Relaxed structures: P63/mmc Hf(0001) on Fm-3m Na2O(111)

13 cells of Hf(0001) on 9 of Na2O(111), with [2-750] along [10-1]; the film is strained by +0.9% and +0.9% in the plane and −0.3% along its normal. The learned potential PET-MAD placed the film on the substrate, for up to three pairs of terminations. DFT then relaxed up to 6 Å on each side of the interface, with the rest of the substrate held and the rest of the film rigid, and the same atoms of each slab alone.

The interface (Hf65Na108O54), relaxed in r2SCAN+rVV10:
227
Lattice="11.5845 0 0 -5.7923 10.0325 0 0 0 44.8" pbc="T T F"
Na -1.925 3.339 7.226
Na 1.936 3.339 7.226
Na 5.798 3.339 7.226
Na -3.856 6.683 7.226
Na 0.006 6.683 7.226
Na 3.867 6.683 7.226
Na -5.787 10.027 7.226
Na -1.925 10.027 7.226
Na 1.936 10.027 7.226
O 1.936 1.113 8.048
O 5.797 1.113 8.048
O 9.659 1.113 8.048
O 0.005 4.457 8.048
O 3.867 4.457 8.048
O 7.728 4.457 8.048
O -1.926 7.802 8.048
O 1.936 7.802 8.048
O 5.797 7.802 8.048
Na 0.006 2.228 8.855
Na 3.868 2.228 8.855
Na 7.729 2.228 8.855
Na -1.925 5.572 8.855
Na 1.937 5.572 8.855
Na 5.799 5.572 8.855
Na -3.855 8.916 8.855
Na 0.006 8.916 8.855
Na 3.868 8.916 8.855
Na 1.931 1.112 10.431
Na 5.792 1.112 10.431
Na 9.654 1.112 10.431
Na 0 4.456 10.431
Na 3.861 4.456 10.431
Na 7.723 4.456 10.431
Na -1.931 7.8 10.431
Na 1.931 7.8 10.431
Na 5.792 7.8 10.431
O 0.003 2.228 11.211
O 3.865 2.228 11.211
O 7.726 2.228 11.211
O -1.928 5.572 11.211
O 1.934 5.572 11.211
O 5.795 5.572 11.211
O -3.859 8.917 11.211
O 0.003 8.917 11.211
O 3.865 8.917 11.211
Na 0 0 11.999
Na 3.861 0 11.999
Na 7.723 0 11.999
Na -1.931 3.344 11.999
Na 1.931 3.344 11.999
Na 5.792 3.344 11.999
Na -3.861 6.688 11.999
Na 0 6.688 11.999
Na 3.861 6.688 11.999
Na 0 2.229 13.575
Na 3.861 2.229 13.575
Na 7.723 2.229 13.575
Na -1.931 5.574 13.575
Na 1.931 5.574 13.575
Na 5.792 5.574 13.575
Na -3.861 8.918 13.575
Na 0 8.918 13.575
Na 3.861 8.918 13.575
O 0 0 14.363
O 3.861 0 14.363
O 7.723 0 14.363
O -1.931 3.344 14.363
O 1.931 3.344 14.363
O 5.792 3.344 14.363
O -3.861 6.688 14.363
O 0 6.688 14.363
O 3.861 6.688 14.363
Na 1.931 1.115 15.151
Na 5.792 1.115 15.151
Na 9.654 1.115 15.151
Na 0 4.459 15.151
Na 3.861 4.459 15.151
Na 7.723 4.459 15.151
Na -1.931 7.803 15.151
Na 1.931 7.803 15.151
Na 5.792 7.803 15.151
Na 0 0 16.728
Na 3.861 0 16.728
Na 7.723 0 16.728
Na -1.931 3.344 16.728
Na 1.931 3.344 16.728
Na 5.792 3.344 16.728
Na -3.861 6.688 16.728
Na 0 6.688 16.728
Na 3.861 6.688 16.728
O 1.931 1.115 17.516
O 5.792 1.115 17.516
O 9.654 1.115 17.516
O 0 4.459 17.516
O 3.861 4.459 17.516
O 7.723 4.459 17.516
O -1.931 7.803 17.516
O 1.931 7.803 17.516
O 5.792 7.803 17.516
Na 0 2.229 18.304
Na 3.861 2.229 18.304
Na 7.723 2.229 18.304
Na -1.931 5.574 18.304
Na 1.931 5.574 18.304
Na 5.792 5.574 18.304
Na -3.861 8.918 18.304
Na 0 8.918 18.304
Na 3.861 8.918 18.304
Na 1.927 1.117 19.88
Na 5.795 1.115 19.881
Na 9.655 1.121 19.881
Na -0.007 4.457 19.882
Na 3.861 4.456 19.878
Na 7.727 4.455 19.882
Na -1.933 7.798 19.881
Na 1.927 7.805 19.878
Na 5.795 7.803 19.878
O -0.008 2.235 20.675
O 3.859 2.229 20.653
O 7.732 2.233 20.675
O -1.934 5.564 20.677
O 1.924 5.575 20.653
O 5.793 5.569 20.653
O -3.862 8.915 20.653
O -0.001 8.918 20.654
O 3.864 8.921 20.652
Na 0.002 0.005 21.442
Na 7.728 0.003 21.442
Na 1.924 3.349 21.442
Na 5.797 3.338 21.444
Na -0.01 6.687 21.445
Na 3.86 6.688 21.424
Na 7.72 6.68 21.446
Na -1.933 10.031 21.429
Na 9.653 3.344 21.485
Na 3.855 2.226 23.027
Na 1.925 5.59 23.035
Na 5.777 5.563 23.038
Na -3.86 8.912 23.033
Na -0.003 8.925 23.029
Na 3.872 8.913 23.034
Na 0.008 2.233 23.079
Na 7.725 2.221 23.086
Na -1.943 5.575 23.085
O 3.856 6.688 23.746
O 3.86 0 23.759
O 7.73 0.004 23.771
O 5.78 3.331 23.776
O 1.92 3.351 23.772
O -0.01 6.701 23.781
O 7.717 6.676 23.78
O -5.778 10.031 23.776
O 9.65 3.344 23.911
Na 1.948 1.102 24.643
Na 5.77 1.109 24.643
Na 3.821 4.44 24.622
Na -1.927 7.821 24.645
Na 1.925 7.839 24.625
Na 5.807 7.785 24.632
Na 9.683 1.085 24.652
Na 7.678 4.445 24.656
Na 0.012 4.496 24.652
Hf -1.879 3.347 27.598
Hf 6.61 2.593 27.747
Hf -0.96 6.416 27.745
Hf 8.752 0.233 27.774
Hf 0.325 1.044 27.753
Hf 3.517 1.803 27.783
Hf 1.315 4.075 27.759
Hf 4.42 4.908 27.838
Hf 7.507 5.742 27.767
Hf 2.149 7.155 27.838
Hf 5.222 8.018 27.843
Hf -3.23 8.797 27.787
Hf -0.109 9.486 27.788
Hf 3.922 0.009 30.144
Hf 7.017 0.778 30.134
Hf 10.13 1.577 30.093
Hf 1.703 2.306 30.131
Hf 4.838 3.09 30.142
Hf 7.962 3.875 30.088
Hf -0.546 4.601 30.083
Hf -2.748 6.974 30.13
Hf 0.344 7.703 30.143
Hf -5 9.296 30.146
Hf 2.587 5.384 30.157
Hf 5.725 6.199 30.155
Hf 3.453 8.505 30.162
Hf 8.807 0.268 32.672
Hf 0.341 1.039 32.672
Hf 3.46 1.811 32.672
Hf 6.579 2.583 32.672
Hf -1.887 3.355 32.672
Hf 1.232 4.126 32.672
Hf 4.351 4.898 32.672
Hf 7.47 5.67 32.672
Hf -0.996 6.441 32.672
Hf 2.123 7.213 32.672
Hf 5.242 7.985 32.672
Hf -3.224 8.757 32.672
Hf -0.105 9.528 32.672
Hf 3.905 0.009 35.228
Hf 7.024 0.781 35.228
Hf 10.143 1.552 35.228
Hf 1.677 2.324 35.228
Hf 4.796 3.096 35.228
Hf 7.915 3.868 35.228
Hf -0.551 4.639 35.228
Hf 2.568 5.411 35.228
Hf 5.687 6.183 35.228
Hf -2.778 6.954 35.228
Hf 0.341 7.726 35.228
Hf 3.459 8.498 35.228
Hf -5.006 9.27 35.228
Hf 8.805 0.265 37.636
Hf 0.339 1.037 37.636
Hf 3.458 1.809 37.636
Hf 6.577 2.58 37.636
Hf -1.889 3.352 37.636
Hf 1.23 4.124 37.636
Hf 4.349 4.896 37.636
Hf 7.468 5.667 37.636
Hf -0.998 6.439 37.636
Hf 2.121 7.211 37.636
Hf 5.24 7.983 37.636
Hf -3.225 8.754 37.636
Hf -0.106 9.526 37.636

The strained slab of P63/mmc Hf(0001) alone (Hf65), relaxed in r2SCAN+rVV10:
65
Lattice="11.5845 0 0 -5.7923 10.0325 0 0 0 23.04" pbc="T T F"
Hf 8.842 0.254 6.623
Hf 0.377 1.026 6.623
Hf 3.496 1.798 6.623
Hf 6.615 2.569 6.624
Hf -1.851 3.342 6.623
Hf 1.268 4.113 6.624
Hf 4.387 4.885 6.623
Hf 7.506 5.657 6.623
Hf -0.96 6.428 6.624
Hf 2.16 7.2 6.623
Hf 5.278 7.971 6.623
Hf -3.188 8.743 6.623
Hf -0.068 9.516 6.623
Hf 7.058 0.77 8.974
Hf 10.177 1.542 8.973
Hf 1.711 2.313 8.974
Hf 4.83 3.085 8.973
Hf 7.949 3.857 8.973
Hf -0.517 4.629 8.974
Hf 2.602 5.401 8.974
Hf 5.721 6.172 8.973
Hf -2.745 6.944 8.974
Hf 0.374 7.716 8.973
Hf 3.493 8.488 8.974
Hf -4.972 9.259 8.973
Hf -1.853 10.031 8.973
Hf 8.829 0.263 11.52
Hf 0.363 1.035 11.52
Hf 3.482 1.807 11.52
Hf 6.601 2.578 11.52
Hf -1.864 3.35 11.52
Hf 1.255 4.122 11.52
Hf 4.373 4.894 11.52
Hf 7.493 5.665 11.52
Hf -0.973 6.437 11.52
Hf 2.146 7.209 11.52
Hf 5.265 7.98 11.52
Hf -3.201 8.752 11.52
Hf -0.082 9.524 11.52
Hf 3.928 0.004 14.076
Hf 7.046 0.776 14.076
Hf 10.165 1.548 14.076
Hf 1.7 2.319 14.076
Hf 4.819 3.091 14.076
Hf 7.938 3.863 14.076
Hf -0.528 4.635 14.076
Hf 2.591 5.406 14.076
Hf 5.71 6.178 14.076
Hf -2.756 6.95 14.076
Hf 0.363 7.722 14.076
Hf 3.482 8.493 14.076
Hf -4.984 9.265 14.076
Hf 8.827 0.261 16.484
Hf 0.362 1.032 16.484
Hf 3.48 1.804 16.484
Hf 6.599 2.576 16.484
Hf -1.866 3.348 16.484
Hf 1.253 4.119 16.484
Hf 4.372 4.891 16.484
Hf 7.491 5.663 16.484
Hf -0.975 6.435 16.484
Hf 2.144 7.206 16.484
Hf 5.263 7.978 16.484
Hf -3.203 8.75 16.484
Hf -0.084 9.521 16.484
